Relaxed structures from a DFT study of an N vacancy near the interface of Si4O5N2 on Si(001)

They can include metastable forms and reference structures, such as a clean host or a free molecule. Learned potentials proposed many of the starting structures, and made any amorphous part.

A periodic cell (H6N21O54Si154, net moment 1 μB), relaxed in r2SCAN:
235
Lattice="11.5491 0 0 0 11.5491 0 -0.5436 -0.5228 28.8671" pbc="T T T"
O 10.923 7.26 0.138
O 0.39 11.348 0.327
O 3.294 11.342 0.351
Si 9.29 3.779 0.542
Si 10.295 11.403 0.546
O 5.122 6 0.565
Si 4.567 7.521 0.643
Si 4.94 11.255 0.652
Si 4.803 3.274 0.793
Si 2.356 3.577 0.874
Si 9.483 7.423 0.989
Si 2.274 7.576 1.033
Si 1.838 11.354 1.15
Si 9.537 1.764 1.842
O 5.562 8.054 1.817
Si 5.405 5.176 2.004
Si 9.555 9.547 1.971
Si 5.459 1.502 2.111
Si 1.815 5.546 2.118
Si 9.38 5.476 2.19
Si 1.794 1.807 2.304
Si 5.531 9.64 2.29
Si 1.817 9.413 2.393
Si 7.55 1.708 3.263
Si 11.379 5.538 3.443
Si 7.369 5.555 3.365
Si 7.611 9.62 3.393
Si 11.311 1.831 3.455
Si 11.335 9.432 3.528
Si 3.669 5.575 3.56
Si 3.692 1.702 3.651
Si 3.692 9.546 3.749
Si 7.486 3.634 4.732
Si 7.485 7.564 4.683
Si 7.565 -0.087 4.813
Si 11.343 7.477 4.826
Si 11.342 11.419 4.807
Si 3.696 3.67 4.931
Si 11.362 3.687 4.881
Si 3.702 7.515 4.913
Si 3.64 11.426 5.066
Si 9.388 7.51 6.136
Si 1.739 3.671 6.247
Si 5.641 3.659 6.225
Si 9.396 3.689 6.173
Si 1.724 7.518 6.2
Si 5.651 7.542 6.199
Si 5.655 11.406 6.232
Si 9.452 11.422 6.202
Si 1.659 11.418 6.261
Si 1.698 9.461 7.544
Si 9.425 9.458 7.514
Si 1.717 1.766 7.617
Si 5.624 1.752 7.599
Si 9.443 1.778 7.575
Si 1.738 5.614 7.59
Si 5.645 5.613 7.563
Si 9.407 5.616 7.55
Si 5.621 9.467 7.565
Si 3.675 1.742 8.923
Si 3.693 5.624 8.924
Si 11.345 5.622 8.932
Si 3.644 9.482 8.873
Si 7.534 9.477 8.926
Si 11.344 9.475 8.905
Si 7.531 1.748 8.952
Si 11.356 1.769 8.96
Si 7.527 5.621 8.962
Si -0.182 -0.17 10.313
Si 3.656 -0.179 10.284
Si 7.522 -0.168 10.329
Si -0.181 3.686 10.297
Si 3.681 3.667 10.263
Si 7.518 3.672 10.283
Si -0.18 7.579 10.277
Si 3.655 7.589 10.261
Si 7.527 7.572 10.293
Si 9.434 3.638 11.622
Si 1.767 3.652 11.636
Si 5.594 3.678 11.633
Si 9.46 7.603 11.637
Si 5.577 7.656 11.617
Si 1.759 -0.177 11.687
Si 5.56 -0.167 11.665
Si 9.454 -0.159 11.689
Si 1.742 7.557 11.659
Si 9.478 5.609 12.845
Si 5.533 5.689 12.849
Si 5.561 1.752 13.019
Si 1.754 5.582 12.962
Si 1.745 1.751 13.059
Si 9.442 1.758 13.06
Si 1.798 9.462 13.085
Si 5.613 9.521 13.116
Si 9.448 9.492 13.082
Si 7.512 5.773 14.041
Si -0.214 5.438 14.248
Si 3.692 5.668 14.309
Si -0.184 1.71 14.442
Si 7.479 1.721 14.383
Si 3.673 1.81 14.439
Si -0.155 9.426 14.41
Si 3.71 9.46 14.53
Si 7.556 9.626 14.519
Si 7.325 3.857 15.283
Si -0.126 7.364 15.526
Si 7.525 7.549 15.588
Si -0.184 -0.226 15.823
Si 3.739 -0.101 15.82
Si -0.26 3.615 15.834
Si 3.613 3.805 15.752
Si 3.732 7.471 15.867
Si 7.63 -0.013 16.062
Si 9.07 3.859 16.738
Si 5.627 4.446 16.803
Si 9.484 7.083 16.768
Si 5.775 6.8 16.945
Si 1.686 6.879 16.923
Si 1.753 0.184 17.029
H 1.74 1.683 17.04
Si 1.704 4.372 17.066
Si 5.591 -0.039 17.309
N 9.277 5.428 17.403
Si 9.687 -0.022 17.499
O 8.313 2.758 17.771
O 1.38 7.855 18.218
O 5.374 10.114 18.211
N 5.666 1.351 18.423
O 6.055 3.959 18.35
N 9.767 7.63 18.408
O 6.268 6.987 18.505
O 9.486 10.236 18.464
O 10.233 1.127 18.575
Si 6.917 2.604 18.607
O 1.98 3.71 18.552
Si 9.687 6.002 18.939
Si 1.851 -0.049 19.362
O 11.122 5.432 19.442
Si 9.389 8.932 19.415
N 3.57 -0.097 19.61
O 3.426 8.671 19.566
Si 4.438 9.945 19.554
Si 1.816 8.378 19.677
Si 4.553 1.327 19.779
Si 7.125 7.07 19.881
N 1.05 1.488 19.967
Si 1.925 3.041 20.032
N 7.8 8.669 20.008
N 1.191 9.991 20.042
Si 10.874 1.321 20.076
O 7.431 2.331 20.109
N 8.464 5.92 20.113
N 3.493 2.529 20.562
O 1.356 7.101 20.66
O 7.581 -0.287 20.796
Si 0.436 5.707 20.797
O 10.378 9.011 20.752
O 5.425 9.721 20.816
O 10.614 -0.018 20.934
H 6.133 6.848 20.933
O 10.18 2.492 20.971
O 1.317 4.301 20.97
Si 7.031 9.761 21.062
Si 7.073 1.198 21.235
Si -0.096 10.175 21.172
N 5.389 1.167 21.327
Si 8.996 5.657 21.72
N 10.729 5.908 21.992
H 2.916 0.519 22.069
Si 3.898 1.607 22.054
O 8.631 4.17 22.24
Si 9.268 2.688 22.325
O 8.012 1.659 22.472
O 8.089 6.715 22.552
O 7.351 9.305 22.598
O 0.56 10.321 22.656
Si 7.242 7.855 23.316
O 5.647 7.499 23.355
O 3.988 2.018 23.627
O 10.152 2.514 23.666
H 1.222 4.823 23.678
Si 10.936 6.251 23.666
O 10.75 7.835 24.008
Si 1.012 10.87 24.136
N 0.837 5.569 24.245
O 2.528 -0.104 24.326
H 7.093 4.439 24.272
O 3.227 8.132 24.34
O 9.661 5.596 24.441
O 0.051 0.544 24.555
Si 4.715 7.567 24.676
Si 3.599 0.994 24.87
N 7.842 7.792 24.922
Si 10.544 1.677 24.996
N 7.126 5.002 25.109
N 0.869 9.493 25.136
O 4.623 6.076 25.341
Si 8.395 6.125 25.299
Si 10.888 8.775 25.333
O 4.913 0.234 25.424
O 9.784 9.94 25.484
Si 2.192 8.517 25.552
O 9.262 0.956 25.682
N 5.383 8.656 25.829
Si 1.327 5.58 25.894
Si 7.064 8.868 26.047
O 3.021 1.932 26.054
O -0.348 2.685 26.074
O 2.491 4.483 26.114
Si 5.76 5.187 26.112
N 7.273 10.597 26.069
O 1.813 7.087 26.218
Si 8.905 11.047 26.295
Si 5.901 -0.072 26.694
N 5.114 3.709 26.693
O 10.879 7.864 26.664
O 2.951 9.39 26.669
Si 3.409 3.336 26.803
N 8.871 6.135 26.932
N 0.033 5.223 26.997
Si 4.445 9.102 27.185
O 6.349 1.323 27.384
Si -0.25 3.571 27.427
O 6.304 6.035 27.397
Si 10.468 6.473 27.402
O 7.469 8.383 27.552
Si 7.637 6.794 27.937
N 5.084 10.526 27.91
O 9.209 11.019 27.888
Si 5.915 2.794 27.966
O 4.362 7.863 28.202
O 1.011 2.987 28.287
O 9.957 3.424 28.32
H 1.197 7.265 28.545
O 7.322 3.385 28.573

A periodic cell (H6N21O54Si154, charge +1), relaxed in r2SCAN:
235
Lattice="11.5491 0 0 0 11.5491 0 -0.5436 -0.5228 28.8671" pbc="T T T"
O 10.908 7.258 0.156
O 0.359 11.328 0.271
O 3.276 11.315 0.282
Si 1.977 3.675 0.466
O 5.008 6.001 0.533
Si 10.267 11.375 0.524
Si 9.33 3.776 0.569
Si 4.506 7.545 0.6
Si 4.918 11.224 0.594
Si 5.171 3.291 0.803
Si 9.462 7.429 0.995
Si 2.215 7.647 0.973
Si 1.815 11.361 1.079
Si 9.507 1.748 1.82
O 5.505 8.033 1.794
Si 5.386 5.262 1.997
Si 1.76 5.574 1.98
Si 9.534 9.55 1.969
Si 5.413 1.445 2.093
Si 1.767 1.893 2.091
Si 9.35 5.487 2.193
Si 5.507 9.626 2.257
Si 1.788 9.455 2.374
Si 7.525 1.722 3.242
Si 11.322 1.868 3.373
Si 7.348 5.584 3.367
Si 11.368 5.556 3.402
Si 7.582 9.63 3.369
Si 3.594 5.571 3.489
Si 11.316 9.456 3.516
Si 3.608 1.766 3.555
Si 3.667 9.567 3.716
Si 7.452 3.647 4.712
Si 7.462 7.588 4.676
Si 7.528 -0.076 4.789
Si 11.355 3.702 4.835
Si 11.335 7.493 4.798
Si 11.342 11.459 4.761
Si 3.656 3.693 4.89
Si 3.663 7.521 4.861
Si 3.59 -0.074 4.991
Si 9.383 3.703 6.135
Si 9.377 7.524 6.111
Si 1.64 -0.11 6.234
Si 5.604 -0.107 6.187
Si 9.44 -0.093 6.156
Si 1.713 3.684 6.225
Si 5.604 3.674 6.195
Si 1.707 7.53 6.18
Si 5.611 7.551 6.165
Si 9.426 1.797 7.548
Si 5.619 5.627 7.54
Si 9.394 5.628 7.523
Si 1.685 9.478 7.519
Si 5.581 9.49 7.52
Si 9.416 9.484 7.476
Si 1.701 1.781 7.6
Si 5.596 1.77 7.577
Si 1.722 5.627 7.572
Si 3.656 1.756 8.912
Si 7.511 1.765 8.926
Si 11.339 1.782 8.942
Si 3.674 5.634 8.912
Si 7.51 5.632 8.934
Si 11.33 5.633 8.916
Si 3.625 9.497 8.859
Si 7.51 9.5 8.88
Si 11.329 9.49 8.883
Si 3.642 7.601 10.249
Si -0.194 -0.159 10.299
Si 3.643 -0.167 10.275
Si 7.507 -0.156 10.304
Si -0.193 3.696 10.284
Si 3.669 3.678 10.256
Si 7.505 3.685 10.265
Si -0.193 7.593 10.26
Si 7.513 7.592 10.26
Si 9.421 3.647 11.611
Si 1.755 3.662 11.63
Si 5.585 3.687 11.624
Si 9.445 7.615 11.619
Si 5.57 7.666 11.602
Si 1.748 -0.168 11.678
Si 5.552 -0.157 11.654
Si 9.44 -0.151 11.673
Si 1.73 7.568 11.651
Si 9.469 5.62 12.834
Si 5.53 5.699 12.841
Si 5.558 1.76 13.014
Si 1.747 5.592 12.957
Si 1.739 1.758 13.056
Si 9.435 1.763 13.052
Si 1.791 9.472 13.083
Si 5.609 9.529 13.108
Si 9.44 9.501 13.074
Si 7.507 5.777 14.041
Si -0.222 5.447 14.244
Si 3.689 5.675 14.306
Si -0.188 1.714 14.44
Si 7.476 1.726 14.384
Si 3.671 1.815 14.437
Si -0.163 9.435 14.411
Si 3.709 9.466 14.529
Si 7.551 9.631 14.518
Si 7.328 3.86 15.289
Si -0.126 7.37 15.528
Si 7.526 7.551 15.59
Si -0.183 -0.218 15.832
Si 3.745 -0.094 15.825
Si -0.26 3.62 15.831
Si 3.618 3.81 15.752
Si 3.736 7.474 15.872
Si 7.633 -0.007 16.07
Si 9.073 3.859 16.746
Si 5.632 4.441 16.817
Si 9.486 7.085 16.773
Si 1.688 6.878 16.927
Si 1.76 0.183 17.038
Si 5.783 6.798 16.954
H 1.742 1.681 17.054
Si 1.708 4.369 17.07
Si 5.596 -0.036 17.323
N 9.288 5.429 17.409
Si 9.693 -0.014 17.52
O 8.321 2.761 17.787
O 1.383 7.844 18.23
O 5.377 10.113 18.217
O 6.061 3.949 18.364
N 9.773 7.63 18.415
N 5.682 1.341 18.457
O 6.289 6.983 18.512
O 9.494 10.24 18.482
O 10.235 1.133 18.606
Si 6.93 2.6 18.632
O 1.987 3.701 18.557
Si 9.705 6.001 18.944
Si 1.865 -0.054 19.374
Si 9.401 8.931 19.427
O 11.138 5.433 19.455
N 3.582 -0.101 19.637
O 3.435 8.664 19.57
Si 4.446 9.939 19.561
Si 1.826 8.369 19.686
Si 4.57 1.32 19.814
Si 7.145 7.062 19.888
N 1.064 1.48 19.983
Si 1.938 3.034 20.039
N 7.814 8.664 20.026
Si 10.889 1.315 20.103
O 7.451 2.321 20.136
N 8.488 5.91 20.125
N 1.205 9.984 20.056
N 3.503 2.526 20.587
O 1.37 7.096 20.678
O 7.586 -0.296 20.845
Si 0.456 5.697 20.807
O 10.393 8.999 20.765
O 5.431 9.712 20.825
O 10.625 -0.031 20.949
H 6.156 6.834 20.943
O 10.221 2.474 21.037
O 1.339 4.295 20.98
Si 7.035 9.748 21.08
Si -0.082 10.165 21.182
Si 7.092 1.197 21.273
N 5.404 1.182 21.375
Si 9.022 5.628 21.725
N 10.757 5.866 22.02
H 2.94 0.516 22.108
Si 3.903 1.621 22.084
O 8.653 4.149 22.27
Si 9.301 2.675 22.384
O 8.042 1.646 22.512
O 8.114 6.674 22.57
O 7.331 9.264 22.616
O 0.57 10.322 22.673
Si 7.245 7.806 23.311
O 5.656 7.41 23.36
O 3.941 2.054 23.669
H 1.3 4.8 23.702
Si 10.957 6.182 23.697
O 10.168 2.533 23.755
O 10.784 7.77 24.034
Si 1.013 10.86 24.153
H 7.048 4.431 24.291
N 0.855 5.481 24.305
O 3.225 8.08 24.325
O 2.521 -0.095 24.377
O 9.675 5.545 24.481
O 0.062 0.535 24.594
Si 4.712 7.517 24.665
Si 3.593 1.004 24.896
N 7.85 7.744 24.919
Si 10.582 1.676 25.067
N 0.875 9.467 25.137
N 7.114 4.955 25.154
Si 8.397 6.083 25.314
Si 10.898 8.742 25.333
O 4.929 0.251 25.4
O 4.598 6.033 25.369
Si 2.198 8.49 25.536
O 9.8 9.916 25.467
O 9.294 0.947 25.737
N 5.39 8.626 25.794
Si 1.329 5.558 25.951
Si 7.073 8.835 26.017
N 7.286 10.562 26.01
Si 5.748 5.173 26.149
O 3.057 1.907 26.158
O -0.257 2.62 26.201
O 1.835 7.063 26.23
Si 8.913 11.016 26.277
O 2.457 4.446 26.363
Si 5.937 -0.096 26.639
O 2.966 9.384 26.631
O 10.878 7.849 26.679
N 5.104 3.686 26.772
Si 3.439 3.299 26.886
N 0.029 5.218 27.035
N 8.86 6.115 26.951
Si 4.459 9.098 27.141
O 6.459 1.296 27.294
O 6.289 6.015 27.433
Si 10.452 6.465 27.421
Si -0.16 3.565 27.531
O 7.453 8.373 27.536
Si 6.093 2.757 27.902
Si 7.625 6.792 27.945
N 5.096 10.53 27.863
O 9.156 10.956 27.879
O 4.373 7.875 28.175
O 7.483 3.403 28.43
O 10.065 3.407 28.439
H 1.144 7.383 28.492
O 3.109 3.025 28.598

A periodic cell (H6N21O54Si154, charge +1), relaxed in r2SCAN:
235
Lattice="11.5491 0 0 0 11.5491 0 -0.5436 -0.5228 28.8671" pbc="T T T"
O 10.857 7.206 0.156
O 0.302 11.326 0.297
O 3.214 11.353 0.29
O 5.07 5.958 0.53
Si 9.187 3.755 0.553
Si 4.504 7.486 0.592
Si 4.86 11.242 0.594
Si 10.211 11.363 0.554
Si 1.904 3.633 0.723
Si 4.315 3.312 1
Si 9.39 7.388 0.961
Si 2.196 7.589 0.991
Si 1.759 11.358 1.108
Si 9.414 1.735 1.829
O 5.453 8.036 1.796
Si 5.332 1.519 2.03
Si 5.229 5.205 2.033
Si 9.467 9.513 1.959
Si 1.627 5.581 2.088
Si 1.614 1.835 2.231
Si 9.23 5.465 2.187
Si 5.439 9.627 2.26
Si 1.746 9.425 2.368
Si 7.422 1.736 3.238
Si 11.181 1.823 3.449
Si 7.228 5.544 3.372
Si 11.232 5.562 3.447
Si 7.516 9.616 3.369
Si 3.489 5.625 3.547
Si 11.258 9.427 3.508
Si 3.54 1.75 3.583
Si 3.608 9.569 3.728
Si 7.387 3.636 4.738
Si 7.377 7.57 4.672
Si 7.456 -0.078 4.779
Si 11.24 7.493 4.83
Si 11.245 11.415 4.793
Si 3.594 3.701 4.9
Si 11.266 3.693 4.864
Si 3.588 7.55 4.911
Si 3.541 -0.084 5.017
Si 9.286 7.523 6.13
Si 1.647 3.683 6.231
Si 5.538 3.671 6.213
Si 9.312 3.697 6.168
Si 1.624 7.536 6.205
Si 5.549 7.552 6.188
Si 1.573 11.435 6.238
Si 5.554 11.431 6.204
Si 9.351 11.434 6.178
Si 9.334 5.628 7.542
Si 1.623 9.484 7.537
Si 5.534 9.487 7.543
Si 9.337 9.475 7.502
Si 1.646 1.778 7.604
Si 5.546 1.764 7.588
Si 9.369 1.784 7.564
Si 1.666 5.625 7.582
Si 5.566 5.624 7.554
Si 3.606 1.75 8.917
Si 7.461 1.76 8.942
Si 3.624 5.634 8.92
Si 11.278 5.633 8.925
Si 3.572 9.496 8.867
Si 7.452 9.495 8.913
Si 11.268 9.494 8.893
Si 11.29 1.778 8.951
Si 7.457 5.631 8.953
Si 3.606 -0.168 10.283
Si 7.467 -0.156 10.323
Si 11.315 -0.159 10.31
Si 3.633 3.675 10.258
Si 7.468 3.682 10.277
Si 11.319 3.696 10.29
Si 3.603 7.601 10.256
Si 7.471 7.587 10.281
Si 11.318 7.594 10.266
Si 9.39 3.649 11.618
Si 1.724 3.662 11.631
Si 5.55 3.686 11.629
Si 9.413 7.614 11.626
Si 5.531 7.666 11.612
Si 1.715 -0.169 11.684
Si 5.516 -0.157 11.667
Si 9.406 -0.149 11.685
Si 1.695 7.571 11.657
Si 9.449 5.622 12.841
Si 5.505 5.699 12.845
Si 5.537 1.762 13.021
Si 1.729 5.593 12.958
Si 1.722 1.759 13.055
Si 9.416 1.766 13.057
Si 1.771 9.473 13.09
Si 5.587 9.528 13.117
Si 9.421 9.5 13.079
Si 7.485 5.783 14.041
Si -0.234 5.451 14.242
Si 3.674 5.677 14.311
Si -0.199 1.718 14.437
Si 7.462 1.73 14.386
Si 3.654 1.816 14.44
Si -0.18 9.439 14.416
Si 3.693 9.464 14.536
Si 7.539 9.629 14.521
Si 7.325 3.867 15.289
Si -0.123 7.372 15.526
Si 7.524 7.551 15.598
Si -0.178 -0.208 15.831
Si 3.747 -0.094 15.825
Si -0.258 3.624 15.823
Si 3.615 3.812 15.75
Si 3.739 7.475 15.88
Si 7.649 -0.008 16.061
Si 9.085 3.866 16.733
Si 5.632 4.445 16.815
Si 9.495 7.08 16.767
Si 1.692 6.884 16.928
Si 1.766 0.179 17.039
Si 5.791 6.798 16.971
H 1.744 1.677 17.062
Si 1.709 4.372 17.062
Si 5.62 -0.039 17.299
N 9.306 5.427 17.414
Si 9.715 0.001 17.524
O 8.34 2.757 17.764
O 1.406 7.856 18.233
O 5.416 10.11 18.198
N 5.717 1.342 18.427
O 6.074 3.952 18.358
N 9.811 7.628 18.401
O 1.996 3.69 18.54
O 6.321 6.965 18.528
O 9.545 10.242 18.473
O 10.251 1.141 18.622
Si 6.953 2.607 18.612
Si 9.751 6.004 18.94
Si 1.895 -0.06 19.373
O -0.362 5.441 19.45
Si 9.445 8.93 19.41
Si 4.491 9.94 19.546
N 3.618 -0.105 19.609
O 3.484 8.662 19.562
Si 1.875 8.371 19.684
Si 4.608 1.316 19.776
Si 7.197 7.066 19.891
N 1.097 1.474 19.985
Si 1.972 3.026 20.022
N 7.854 8.675 20
Si 10.921 1.311 20.114
O 7.479 2.355 20.118
N 8.554 5.926 20.142
N 1.254 9.98 20.075
N 3.542 2.517 20.551
O 1.442 7.088 20.673
O 10.434 8.986 20.75
O 7.641 -0.262 20.793
Si 0.522 5.695 20.793
O 5.486 9.73 20.807
O 10.664 -0.041 20.953
O 1.399 4.295 20.964
H 6.225 6.841 20.961
Si 7.094 9.783 21.042
O 10.267 2.468 21.063
Si 7.133 1.221 21.244
Si -0.049 10.152 21.185
N 5.445 1.172 21.334
Si 9.111 5.659 21.739
Si 3.941 1.598 22.034
N 10.855 5.88 22.029
H 2.977 0.495 22.063
O 8.738 4.181 22.296
Si 9.348 2.684 22.406
O 8.065 1.677 22.497
O 8.215 6.727 22.575
O 7.44 9.329 22.577
O 0.571 10.29 22.692
O 5.719 7.552 23.298
Si 7.328 7.876 23.277
O 3.998 2.017 23.615
H 1.689 5.213 23.718
Si 11.088 6.184 23.709
O 10.186 2.518 23.794
O 10.858 7.779 24.028
H 7.296 4.483 24.08
Si 1.026 10.837 24.163
O 2.541 -0.122 24.331
O 3.23 8.106 24.308
N 0.951 5.442 24.374
O 9.82 5.558 24.499
O 0.087 0.517 24.62
Si 4.744 7.58 24.585
Si 3.617 0.973 24.829
N 7.249 5.068 24.902
N 7.919 7.804 24.89
Si 10.61 1.659 25.105
O 4.656 6.041 25.155
Si 8.509 6.15 25.235
N 0.905 9.46 25.174
O 4.925 0.218 25.395
Si 10.934 8.725 25.354
O 9.83 9.893 25.524
Si 2.227 8.473 25.56
O 9.308 0.928 25.751
N 5.409 8.617 25.784
Si 5.871 5.206 25.851
O 3.07 1.955 26.024
Si 1.407 5.522 26.041
Si 7.094 8.835 26.002
N 7.292 10.558 26.014
O -0.239 2.571 26.276
N 5.326 3.643 26.257
O 1.923 7.038 26.278
Si 8.922 11.003 26.3
O 2.61 4.475 26.517
Si 5.917 -0.143 26.642
Si 3.69 3.304 26.642
O 2.998 9.367 26.648
O 10.933 7.793 26.678
N 8.889 6.105 26.895
N 0.074 5.165 27.087
O 6.311 5.967 27.229
Si 4.485 9.049 27.157
O 6.405 1.265 27.311
Si 10.472 6.422 27.425
O 7.449 8.335 27.512
Si 6.027 2.792 27.596
Si -0.209 3.516 27.617
Si 7.611 6.737 27.863
N 5.089 10.496 27.88
O 9.11 10.957 27.905
O 4.363 2.81 28.206
O 4.394 7.801 28.159
O 9.873 3.418 28.338
H 1.102 7.339 28.523
O 7.175 3.368 28.561

A periodic cell (H6N21O54Si154, charge +1), relaxed in r2SCAN:
235
Lattice="11.5491 0 0 0 11.5491 0 -0.5436 -0.5228 28.8671" pbc="T T T"
O 10.916 7.266 0.159
O 3.285 11.323 0.32
O 0.385 11.351 0.311
O 5.052 5.998 0.511
Si 10.29 11.402 0.531
Si 9.29 3.781 0.561
Si 4.531 7.534 0.611
Si 4.928 11.227 0.631
Si 4.761 3.264 0.732
Si 2.266 3.597 0.859
Si 9.471 7.434 1
Si 2.245 7.608 1.013
Si 1.834 11.345 1.127
Si 9.536 1.761 1.832
O 5.544 8.031 1.787
Si 5.359 5.195 1.952
Si 9.544 9.558 1.969
Si 5.438 1.486 2.062
Si 1.788 5.58 2.1
Si 9.366 5.483 2.192
Si 1.807 1.794 2.294
Si 5.522 9.616 2.276
Si 1.803 9.425 2.395
Si 7.536 1.718 3.234
Si 7.341 5.543 3.339
Si 11.31 1.842 3.443
Si 11.36 5.543 3.447
Si 7.597 9.616 3.381
Si 3.646 5.572 3.54
Si 11.322 9.441 3.525
Si 3.698 1.709 3.639
Si 3.686 9.541 3.738
Si 7.469 3.632 4.718
Si 7.465 7.557 4.666
Si 7.543 -0.084 4.792
Si 11.335 7.486 4.822
Si 11.344 11.427 4.798
Si 3.688 3.674 4.921
Si 11.36 3.69 4.877
Si 3.692 7.511 4.903
Si 3.644 11.423 5.051
Si 9.372 7.505 6.121
Si 1.734 3.672 6.243
Si 5.633 3.661 6.219
Si 9.385 3.691 6.161
Si 1.716 7.518 6.195
Si 5.64 7.54 6.191
Si 1.66 11.424 6.25
Si 5.649 11.409 6.229
Si 9.44 11.436 6.18
Si 9.401 5.617 7.541
Si 1.698 9.465 7.535
Si 9.415 9.463 7.492
Si 1.716 1.768 7.613
Si 5.617 1.755 7.595
Si 9.434 1.781 7.565
Si 1.734 5.616 7.587
Si 5.639 5.614 7.559
Si 5.615 9.466 7.558
Si 3.671 1.744 8.922
Si 7.525 1.751 8.948
Si 3.689 5.624 8.921
Si 11.34 5.622 8.926
Si 3.64 9.484 8.87
Si 7.53 9.481 8.917
Si 11.336 9.477 8.89
Si 11.35 1.77 8.951
Si 7.523 5.621 8.957
Si -0.187 -0.171 10.305
Si 3.654 -0.178 10.283
Si 7.519 -0.167 10.324
Si -0.184 3.685 10.292
Si 3.679 3.668 10.263
Si 7.516 3.673 10.281
Si -0.184 7.582 10.268
Si 3.654 7.589 10.258
Si 7.526 7.575 10.287
Si 9.432 3.638 11.62
Si 1.764 3.653 11.634
Si 5.592 3.679 11.632
Si 9.459 7.604 11.633
Si 5.577 7.657 11.614
Si 1.755 -0.177 11.682
Si 5.559 -0.166 11.664
Si 9.451 -0.159 11.685
Si 1.739 7.558 11.655
Si 9.479 5.61 12.844
Si 5.534 5.691 12.849
Si 5.562 1.753 13.019
Si 1.752 5.583 12.96
Si 1.744 1.75 13.057
Si 9.442 1.757 13.059
Si 1.799 9.462 13.082
Si 5.614 9.522 13.115
Si 9.448 9.493 13.08
Si 7.513 5.773 14.043
Si -0.214 5.437 14.249
Si 3.692 5.67 14.308
Si -0.182 1.709 14.443
Si 7.479 1.722 14.385
Si 3.673 1.81 14.438
Si -0.154 9.424 14.408
Si 3.712 9.46 14.53
Si 7.556 9.626 14.52
Si 7.33 3.857 15.288
Si -0.122 7.363 15.527
Si 7.529 7.548 15.591
Si 3.614 3.806 15.749
Si -0.179 -0.229 15.821
Si 3.744 -0.099 15.822
Si -0.26 3.613 15.837
Si 3.736 7.472 15.871
Si 7.631 -0.012 16.065
Si 9.072 3.857 16.748
Si 5.627 4.445 16.805
Si 9.488 7.082 16.77
Si 1.689 6.877 16.927
Si 1.757 0.183 17.03
H 1.74 1.681 17.044
Si 5.781 6.799 16.951
Si 1.707 4.371 17.068
Si 5.593 -0.038 17.318
N 9.286 5.427 17.411
Si 9.691 -0.024 17.495
O 8.313 2.76 17.785
O 1.382 7.846 18.227
O 5.374 10.114 18.218
N 5.67 1.345 18.444
O 6.049 3.956 18.353
N 9.776 7.632 18.41
O 6.281 6.98 18.511
O 9.491 10.239 18.469
O 10.242 1.126 18.569
Si 6.915 2.606 18.618
O 1.987 3.71 18.556
Si 9.703 6.006 18.943
Si 1.856 -0.05 19.364
Si 9.396 8.934 19.416
O 11.136 5.437 19.455
N 3.573 -0.1 19.63
O 3.43 8.668 19.573
Si 4.441 9.942 19.561
Si 1.821 8.375 19.682
Si 4.557 1.322 19.8
Si 7.14 7.069 19.884
N 1.056 1.487 19.969
Si 1.931 3.039 20.035
N 7.807 8.671 20.012
N 1.196 9.989 20.048
Si 10.879 1.321 20.068
O 7.42 2.34 20.127
N 8.488 5.928 20.126
N 3.496 2.529 20.58
O 1.368 7.102 20.676
O 7.578 -0.283 20.806
Si 0.455 5.704 20.805
O 10.382 9.012 20.759
O 5.428 9.717 20.824
O 10.62 -0.014 20.936
H 6.157 6.844 20.944
O 10.179 2.495 20.957
O 1.335 4.299 20.979
Si 7.035 9.761 21.062
Si 7.07 1.201 21.248
Si -0.092 10.178 21.171
N 5.386 1.168 21.36
Si 9.023 5.653 21.726
N 10.76 5.883 22.02
H 2.914 0.529 22.102
Si 3.893 1.618 22.072
O 8.64 4.171 22.249
Si 9.272 2.686 22.311
O 8.017 1.66 22.481
O 8.123 6.705 22.576
O 7.353 9.299 22.601
O 0.562 10.328 22.663
Si 7.258 7.847 23.309
O 5.663 7.472 23.353
O 10.165 2.507 23.648
O 3.957 2.041 23.66
H 1.319 4.823 23.702
Si 10.973 6.202 23.694
O 10.79 7.787 24.041
Si 1.004 10.87 24.142
H 7.103 4.464 24.262
N 0.871 5.502 24.304
O 3.225 8.11 24.33
O 2.517 -0.091 24.369
O 9.693 5.566 24.477
O 0.052 0.543 24.576
Si 4.719 7.558 24.659
Si 3.599 0.993 24.885
N 7.857 7.788 24.921
Si 10.536 1.678 24.98
N 7.146 5.005 25.114
N 0.872 9.487 25.137
O 4.62 6.062 25.338
Si 8.42 6.13 25.302
Si 10.897 8.763 25.34
O 4.92 0.252 25.432
Si 2.196 8.513 25.542
O 9.79 9.93 25.471
O 9.256 0.954 25.67
N 5.39 8.648 25.808
Si 1.332 5.579 25.956
Si 7.072 8.865 26.033
O 3.053 1.937 26.125
O -0.369 2.702 26.055
Si 5.788 5.22 26.106
N 7.278 10.594 26.053
O 1.831 7.086 26.236
Si 8.913 11.042 26.278
O 2.506 4.497 26.353
O 2.962 9.403 26.64
Si 5.915 -0.084 26.689
N 5.154 3.722 26.698
O 10.889 7.88 26.693
Si 3.505 3.334 26.771
N 8.872 6.149 26.942
N 0.021 5.231 27.024
Si 4.451 9.101 27.158
O 6.361 1.316 27.387
Si -0.291 3.574 27.411
O 6.306 6.042 27.407
Si 10.462 6.491 27.423
O 7.46 8.395 27.547
Si 7.638 6.812 27.944
N 5.09 10.519 27.895
O 9.206 11.016 27.873
Si 5.944 2.779 27.965
O 4.352 7.864 28.172
O 0.965 2.966 28.267
O 9.924 3.426 28.306
H 1.165 7.305 28.529
O 7.304 3.391 28.605
